Relaxed structures from a DFT study of the reaction RhCl(CO)* → RhCl* + CO* on Rh(111) precovered with 7.9 O per nm²

They can include metastable forms and reference structures, such as a clean host or a free molecule. Learned potentials proposed many of the starting structures, and made any amorphous part.

A slab (O8Rh64), relaxed in rev-vdW-DF2 with the first 32 atoms held:
72
Lattice="10.7803 0 0 -5.3901 9.336 0 0 0 22.5" pbc="T T F"
Rh 0 1.556 6
Rh 2.695 1.556 6
Rh 5.39 1.556 6
Rh 8.085 1.556 6
Rh -1.347 3.89 6
Rh 1.347 3.89 6
Rh 4.043 3.89 6
Rh 6.738 3.89 6
Rh -2.695 6.224 6
Rh 0 6.224 6
Rh 2.695 6.224 6
Rh 5.39 6.224 6
Rh -4.043 8.558 6
Rh -1.348 8.558 6
Rh 1.348 8.558 6
Rh 4.043 8.558 6
Rh 1.347 0.778 8.2
Rh 4.043 0.778 8.2
Rh 6.738 0.778 8.2
Rh 9.433 0.778 8.2
Rh 0 3.112 8.2
Rh 2.695 3.112 8.2
Rh 5.39 3.112 8.2
Rh 8.085 3.112 8.2
Rh -1.347 5.446 8.2
Rh 1.347 5.446 8.2
Rh 4.043 5.446 8.2
Rh 6.738 5.446 8.2
Rh -2.695 7.78 8.2
Rh 0 7.78 8.2
Rh 2.695 7.78 8.2
Rh 5.39 7.78 8.2
Rh 1.344 2.326 10.334
Rh 6.74 2.334 10.345
Rh -4.043 7.01 10.347
Rh -1.345 7 10.34
Rh 4.036 7.013 10.35
Rh 0.003 0.002 10.372
Rh 2.704 0.003 10.398
Rh 8.078 0.008 10.403
Rh -1.339 2.319 10.394
Rh 4.046 2.323 10.374
Rh -2.695 4.673 10.384
Rh 0.002 4.66 10.381
Rh 2.693 4.663 10.38
Rh 5.397 4.671 10.354
Rh 1.343 7.006 10.359
Rh 0.002 9.335 10.433
Rh 4.032 3.954 12.543
Rh 5.379 6.223 12.504
Rh 2.689 1.604 12.574
Rh -1.344 3.961 12.556
Rh 1.34 3.955 12.554
Rh -0.008 6.176 12.587
Rh 2.733 6.179 12.57
Rh -2.734 6.253 12.569
Rh 4.075 8.585 12.629
Rh 0.014 1.574 12.697
Rh 5.312 1.577 12.704
Rh 8.09 1.626 12.684
Rh 6.734 3.987 12.704
Rh -4.083 8.558 12.651
Rh -1.406 8.575 12.706
Rh 1.36 8.527 12.766
O 1.434 2.481 13.847
O 10.763 -0.001 13.922
O 6.727 0.84 13.876
O 5.268 3.23 13.868
O 8.186 3.251 13.878
O -0.061 7.645 13.864
O 2.807 7.645 13.864
O -2.777 7.71 13.89
